Relaxed structures: FrYO2

Films of FrYO2 with (11-20) faces were cut to different thicknesses. Each has the bulk's composition, and bare surfaces. Indices refer to the conventional cell of the ordered crystal (P63/mmc). The in-plane lattice was held at the bulk's, and all atoms relaxed.

FrYO2 (P63/mmc), relaxed in r2SCAN+D3(BJ):
{"group": "P6_3/mmc", "cell": {"a": 3.565, "c": 13.841}, "sites": [["Fr", "2c", "1/3", "2/3", 0.25], ["O", "4f", "1/3", "2/3", 0.58], ["Y", "2a", 0, 0, 0]]}

FrYO2 (P63/mmc), relaxed in HSE06:
{"group": "P6_3/mmc", "cell": {"a": 3.565, "c": 13.875}, "sites": [["Fr", "2c", "1/3", "2/3", 0.25], ["O", "4f", "1/3", "2/3", 0.5797], ["Y", "2a", 0, 0, 0]]}

The (11-20) surface of FrYO2 (P63/mmc), 3.5 Å film, relaxed in r2SCAN:
16
Lattice="13.9053 0 0 0 6.1936 0 0 0 14.7712" pbc="T T F"
Fr 10.429 0.247 5.773
Fr 3.476 5.946 5.773
O 1.193 1.371 6.553
O 5.759 1.371 6.553
O 8.146 4.823 6.553
O 12.712 4.823 6.553
Y 0 3.097 7.117
Y 6.953 3.097 7.117
Y 0 0 7.654
Y 6.953 0 7.654
O 8.146 1.726 8.219
O 12.712 1.726 8.219
O 1.193 4.468 8.219
O 5.759 4.468 8.219
Fr 3.476 2.849 8.998
Fr 10.429 3.344 8.998

The (11-20) surface of FrYO2 (P63/mmc), 3.5 Å film, relaxed in PBEsol:
16
Lattice="13.7284 0 0 0 6.1358 0 0 0 14.7712" pbc="T T F"
Fr 10.296 0.246 5.791
Fr 3.432 5.89 5.791
O 1.191 1.341 6.563
O 5.673 1.341 6.563
O 8.055 4.795 6.563
O 12.537 4.795 6.563
Y 0 3.068 7.093
Y 6.864 3.068 7.093
Y 0 0 7.679
Y 6.864 0 7.679
O 8.055 1.727 8.208
O 12.537 1.727 8.208
O 1.191 4.409 8.208
O 5.673 4.409 8.208
Fr 3.432 2.822 8.98
Fr 10.296 3.314 8.98

The (11-20) surface of FrYO2 (P63/mmc), 3.5 Å film, relaxed in r2SCAN+D3(BJ):
16
Lattice="13.8363 0 0 0 6.1752 0 0 0 14.7712" pbc="T T F"
Fr 10.377 0.291 5.783
Fr 3.459 5.884 5.783
O 1.196 1.359 6.557
O 5.722 1.359 6.557
O 8.114 4.816 6.557
O 12.641 4.816 6.557
Y 0 3.088 7.104
Y 6.918 3.088 7.104
Y 0 0 7.667
Y 6.918 0 7.667
O 8.114 1.729 8.214
O 12.641 1.729 8.214
O 1.196 4.446 8.214
O 5.722 4.446 8.214
Fr 3.459 2.797 8.988
Fr 10.377 3.379 8.988

The (11-20) surface of FrYO2 (P63/mmc), 5.3 Å film, relaxed in r2SCAN:
24
Lattice="13.9053 0 0 0 6.1936 0 0 0 16.5424" pbc="T T F"
Fr 10.429 0.287 5.7
Fr 3.476 5.907 5.7
O 1.125 1.243 6.61
O 5.828 1.243 6.61
O 8.078 4.951 6.61
O 12.78 4.951 6.61
Y 0 3.097 6.717
Y 6.953 3.097 6.717
Y 0 0 8.271
Y 6.953 0 8.271
O 8.052 2.067 8.271
O 12.806 2.067 8.271
Fr 3.476 2.385 8.271
Fr 10.429 3.808 8.271
O 1.099 4.127 8.271
O 5.853 4.127 8.271
Y 0 3.097 9.825
Y 6.953 3.097 9.825
O 1.125 1.243 9.933
O 5.828 1.243 9.933
O 8.078 4.951 9.933
O 12.78 4.951 9.933
Fr 10.429 0.287 10.843
Fr 3.476 5.907 10.843

The (11-20) surface of FrYO2 (P63/mmc), 5.3 Å film, relaxed in PBEsol:
24
Lattice="13.7284 0 0 0 6.1358 0 0 0 16.5424" pbc="T T F"
Fr 10.296 0.248 5.706
Fr 3.432 5.888 5.706
O 1.125 1.224 6.623
O 5.739 1.224 6.623
O 7.989 4.912 6.623
O 12.603 4.912 6.623
Y 0 3.068 6.722
Y 6.864 3.068 6.722
Y 0 0 8.271
Y 6.864 0 8.271
O 7.952 2.054 8.271
O 12.64 2.054 8.271
Fr 3.432 2.361 8.271
Fr 10.296 3.775 8.271
O 1.088 4.081 8.271
O 5.776 4.081 8.271
Y 0 3.068 9.821
Y 6.864 3.068 9.821
O 1.125 1.224 9.919
O 5.739 1.224 9.919
O 7.989 4.912 9.919
O 12.603 4.912 9.919
Fr 10.296 0.248 10.836
Fr 3.432 5.888 10.836

The (11-20) surface of FrYO2 (P63/mmc), 5.3 Å film, relaxed in r2SCAN+D3(BJ):
24
Lattice="13.8363 0 0 0 6.1752 0 0 0 16.5424" pbc="T T F"
Fr 10.377 0.317 5.716
Fr 3.459 5.859 5.716
O 1.123 1.235 6.609
O 5.795 1.235 6.609
O 8.041 4.941 6.609
O 12.713 4.941 6.609
Y 0 3.088 6.715
Y 6.918 3.088 6.715
Y 0 0 8.271
Y 6.918 0 8.271
O 8.018 2.06 8.271
O 12.737 2.06 8.271
Fr 3.459 2.366 8.271
Fr 10.377 3.809 8.271
O 1.1 4.115 8.271
O 5.818 4.115 8.271
Y 0 3.088 9.827
Y 6.918 3.088 9.827
O 1.123 1.235 9.934
O 5.795 1.235 9.934
O 8.041 4.941 9.934
O 12.713 4.941 9.934
Fr 10.377 0.317 10.827
Fr 3.459 5.859 10.827

The (11-20) surface of FrYO2 (P63/mmc), 5.3 Å film, relaxed in HSE06:
24
Lattice="13.8871 0 0 0 6.1721 0 0 0 16.5424" pbc="T T F"
Fr 10.415 0.153 5.591
Fr 3.472 6.019 5.591
O 1.125 1.245 6.597
O 5.819 1.245 6.597
O 8.069 4.927 6.597
O 12.762 4.927 6.597
Y 0 3.086 6.723
Y 6.944 3.086 6.723
Y 0 0 8.271
Y 6.944 0 8.271
O 8.029 2.057 8.271
O 12.801 2.057 8.271
Fr 3.472 2.401 8.271
Fr 10.415 3.771 8.271
O 1.086 4.115 8.271
O 5.858 4.115 8.271
Y 0 3.086 9.819
Y 6.944 3.086 9.819
O 1.125 1.245 9.945
O 5.819 1.245 9.945
O 8.069 4.927 9.945
O 12.762 4.927 9.945
Fr 10.415 0.153 10.951
Fr 3.472 6.019 10.951

The (11-20) surface of FrYO2 (P63/mmc), 7.1 Å film, relaxed in r2SCAN:
32
Lattice="13.9053 0 0 0 6.1936 0 0 0 18.3136" pbc="T T F"
Fr 10.429 0.301 5.591
Fr 3.476 5.893 5.591
O 1.151 1.238 6.597
O 5.802 1.238 6.597
O 8.104 4.955 6.597
O 12.754 4.955 6.597
Y 0 3.097 6.877
Y 6.953 3.097 6.877
Y 0 0 8.052
Y 6.953 0 8.052
O 8.065 2.012 8.297
O 12.793 2.012 8.297
Fr 3.476 2.308 8.25
Fr 10.429 3.886 8.25
O 1.112 4.182 8.297
O 5.84 4.182 8.297
O 1.112 1.085 10.016
O 5.84 1.085 10.016
O 8.065 5.109 10.016
O 12.793 5.109 10.016
Fr 10.429 0.789 10.063
Fr 3.476 5.405 10.063
Y 0 3.097 10.262
Y 6.953 3.097 10.262
Y 0 0 11.437
Y 6.953 0 11.437
O 8.104 1.859 11.717
O 12.754 1.859 11.717
O 1.151 4.335 11.717
O 5.802 4.335 11.717
Fr 3.476 2.796 12.722
Fr 10.429 3.398 12.722

The (11-20) surface of FrYO2 (P63/mmc), 7.1 Å film, relaxed in PBEsol:
32
Lattice="13.7284 0 0 0 6.1358 0 0 0 18.3136" pbc="T T F"
Fr 10.296 0.278 5.643
Fr 3.432 5.858 5.643
O 1.157 1.221 6.63
O 5.707 1.221 6.63
O 8.021 4.915 6.63
O 12.571 4.915 6.63
Y 0 3.068 6.876
Y 6.864 3.068 6.876
Y 0 0 8.076
Y 6.864 0 8.076
O 7.968 2.002 8.301
O 12.625 2.002 8.301
Fr 3.432 2.284 8.28
Fr 10.296 3.852 8.28
O 1.104 4.134 8.301
O 5.761 4.134 8.301
Fr 10.296 0.784 10.033
O 1.104 1.066 10.013
O 5.761 1.066 10.013
O 7.968 5.07 10.013
O 12.625 5.07 10.013
Fr 3.432 5.352 10.033
Y 0 3.068 10.238
Y 6.864 3.068 10.238
Y 0 0 11.437
Y 6.864 0 11.437
O 8.021 1.847 11.684
O 12.571 1.847 11.684
O 1.157 4.289 11.684
O 5.707 4.289 11.684
Fr 3.432 2.79 12.671
Fr 10.296 3.346 12.671

The (11-20) surface of FrYO2 (P63/mmc), 7.1 Å film, relaxed in r2SCAN+D3(BJ):
32
Lattice="13.8363 0 0 0 6.1752 0 0 0 18.3136" pbc="T T F"
Fr 10.377 0.337 5.62
Fr 3.459 5.838 5.62
O 1.15 1.23 6.597
O 5.768 1.23 6.597
O 8.068 4.945 6.597
O 12.687 4.945 6.597
Y 0 3.088 6.871
Y 6.918 3.088 6.871
Y 0 0 8.058
Y 6.918 0 8.058
Fr 3.459 2.29 8.25
Fr 10.377 3.886 8.25
O 8.029 2.008 8.296
O 12.725 2.008 8.296
O 1.111 4.167 8.296
O 5.807 4.167 8.296
O 1.111 1.079 10.017
O 5.807 1.079 10.017
O 8.029 5.096 10.017
O 12.725 5.096 10.017
Fr 10.377 0.798 10.064
Fr 3.459 5.377 10.064
Y 0 3.088 10.256
Y 6.918 3.088 10.256
Y 0 0 11.443
Y 6.918 0 11.443
O 8.068 1.858 11.716
O 12.687 1.858 11.716
O 1.15 4.318 11.716
O 5.768 4.318 11.716
Fr 3.459 2.75 12.694
Fr 10.377 3.425 12.694

The (11-20) surface of FrYO2 (P63/mmc), 7.1 Å film, relaxed in HSE06:
32
Lattice="13.8871 0 0 0 6.1721 0 0 0 18.3136" pbc="T T F"
Fr 10.415 0.124 5.456
Fr 3.472 6.049 5.456
O 1.144 1.242 6.58
O 5.8 1.242 6.58
O 8.088 4.93 6.58
O 12.743 4.93 6.58
Y 0 3.086 6.893
Y 6.944 3.086 6.893
Y 0 0 8.043
Y 6.944 0 8.043
O 8.049 2.001 8.304
O 12.782 2.001 8.304
Fr 3.472 2.318 8.25
Fr 10.415 3.854 8.25
O 1.105 4.171 8.304
O 5.838 4.171 8.304
O 1.105 1.085 10.009
O 5.838 1.085 10.009
O 8.049 5.087 10.009
O 12.782 5.087 10.009
Fr 10.415 0.768 10.063
Fr 3.472 5.404 10.063
Y 0 3.086 10.271
Y 6.944 3.086 10.271
Y 0 0 11.421
Y 6.944 0 11.421
O 8.088 1.844 11.734
O 12.743 1.844 11.734
O 1.144 4.328 11.734
O 5.8 4.328 11.734
Fr 3.472 2.963 12.858
Fr 10.415 3.21 12.858

The (11-20) surface of FrYO2 (P63/mmc), 8.9 Å film, relaxed in r2SCAN:
40
Lattice="13.9053 0 0 0 6.1936 0 0 0 20.0848" pbc="T T F"
Fr 10.429 0.326 5.573
Fr 3.476 5.868 5.573
O 1.152 1.238 6.615
O 5.801 1.238 6.615
O 8.105 4.956 6.615
O 12.753 4.956 6.615
Y 0 3.097 6.801
Y 6.953 3.097 6.801
Fr 3.476 2.271 8.135
Fr 10.429 3.923 8.135
Y 0 0 8.214
Y 6.953 0 8.214
O 8.072 2.057 8.279
O 12.786 2.057 8.279
O 1.119 4.137 8.279
O 5.834 4.137 8.279
Fr 10.429 0.838 10.042
O 1.053 1.055 10.042
O 5.9 1.055 10.042
Y 0 3.097 10.042
Y 6.953 3.097 10.042
O 8.006 5.139 10.042
O 12.852 5.139 10.042
Fr 3.476 5.356 10.042
O 8.072 2.057 11.806
O 12.786 2.057 11.806
O 1.119 4.137 11.806
O 5.834 4.137 11.806
Y 0 0 11.871
Y 6.953 0 11.871
Fr 3.476 2.271 11.949
Fr 10.429 3.923 11.949
Y 0 3.097 13.284
Y 6.953 3.097 13.284
O 1.152 1.238 13.469
O 5.801 1.238 13.469
O 8.105 4.956 13.469
O 12.753 4.956 13.469
Fr 10.429 0.326 14.512
Fr 3.476 5.868 14.512

The (11-20) surface of FrYO2 (P63/mmc), 8.9 Å film, relaxed in PBEsol:
40
Lattice="13.7284 0 0 0 6.1358 0 0 0 20.0848" pbc="T T F"
Fr 10.296 0.294 5.616
Fr 3.432 5.842 5.616
O 1.155 1.222 6.647
O 5.709 1.222 6.647
O 8.019 4.914 6.647
O 12.573 4.914 6.647
Y 0 3.068 6.815
Y 6.864 3.068 6.815
Y 0 0 8.228
Y 6.864 0 8.228
Fr 3.432 2.244 8.172
Fr 10.296 3.891 8.172
O 7.975 2.041 8.291
O 12.617 2.041 8.291
O 1.111 4.095 8.291
O 5.753 4.095 8.291
Fr 10.296 0.831 10.042
O 1.049 1.04 10.042
O 5.815 1.04 10.042
Y 0 3.068 10.042
Y 6.864 3.068 10.042
O 7.914 5.096 10.042
O 12.679 5.096 10.042
Fr 3.432 5.305 10.042
O 7.975 2.041 11.794
O 12.617 2.041 11.794
O 1.111 4.095 11.794
O 5.753 4.095 11.794
Y 0 0 11.857
Y 6.864 0 11.857
Fr 3.432 2.244 11.913
Fr 10.296 3.891 11.913
Y 0 3.068 13.27
Y 6.864 3.068 13.27
O 1.155 1.222 13.438
O 5.709 1.222 13.438
O 8.019 4.914 13.438
O 12.573 4.914 13.438
Fr 10.296 0.294 14.469
Fr 3.432 5.842 14.469

The (11-20) surface of FrYO2 (P63/mmc), 8.9 Å film, relaxed in r2SCAN+D3(BJ):
40
Lattice="13.8363 0 0 0 6.1752 0 0 0 20.0848" pbc="T T F"
Fr 10.377 0.361 5.601
Fr 3.459 5.815 5.601
O 1.149 1.229 6.616
O 5.769 1.229 6.616
O 8.067 4.946 6.616
O 12.688 4.946 6.616
Y 0 3.088 6.798
Y 6.918 3.088 6.798
Fr 3.459 2.249 8.143
Fr 10.377 3.926 8.143
Y 0 0 8.215
Y 6.918 0 8.215
O 8.037 2.051 8.279
O 12.717 2.051 8.279
O 1.119 4.124 8.279
O 5.799 4.124 8.279
Fr 10.377 0.849 10.042
O 1.053 1.052 10.042
O 5.865 1.052 10.042
Y 0 3.088 10.042
Y 6.918 3.088 10.042
O 7.971 5.123 10.042
O 12.783 5.123 10.042
Fr 3.459 5.327 10.042
O 8.037 2.051 11.806
O 12.717 2.051 11.806
O 1.119 4.124 11.806
O 5.799 4.124 11.806
Y 0 0 11.87
Y 6.918 0 11.87
Fr 3.459 2.249 11.942
Fr 10.377 3.926 11.942
Y 0 3.088 13.286
Y 6.918 3.088 13.286
O 1.149 1.229 13.469
O 5.769 1.229 13.469
O 8.067 4.946 13.469
O 12.688 4.946 13.469
Fr 10.377 0.361 14.484
Fr 3.459 5.815 14.484

The (11-20) surface of FrYO2 (P63/mmc), 8.9 Å film, relaxed in HSE06:
40
Lattice="13.8871 0 0 0 6.1721 0 0 0 20.0848" pbc="T T F"
Fr 10.415 0.165 5.448
Fr 3.472 6.007 5.448
O 1.153 1.244 6.602
O 5.79 1.244 6.602
O 8.097 4.928 6.602
O 12.734 4.928 6.602
Y 0 3.086 6.811
Y 6.944 3.086 6.811
Fr 3.472 2.274 8.137
Fr 10.415 3.898 8.137
Y 0 0 8.217
Y 6.944 0 8.217
O 8.053 2.048 8.283
O 12.778 2.048 8.283
O 1.109 4.125 8.283
O 5.834 4.125 8.283
Fr 10.415 0.823 10.042
O 1.05 1.048 10.042
O 5.894 1.048 10.042
Y 0 3.086 10.042
Y 6.944 3.086 10.042
O 7.993 5.125 10.042
O 12.837 5.125 10.042
Fr 3.472 5.349 10.042
O 8.053 2.048 11.801
O 12.778 2.048 11.801
O 1.109 4.125 11.801
O 5.834 4.125 11.801
Y 0 0 11.868
Y 6.944 0 11.868
Fr 3.472 2.274 11.948
Fr 10.415 3.898 11.948
Y 0 3.086 13.273
Y 6.944 3.086 13.273
O 1.153 1.244 13.483
O 5.79 1.244 13.483
O 8.097 4.928 13.483
O 12.734 4.928 13.483
Fr 10.415 0.165 14.637
Fr 3.472 6.007 14.637
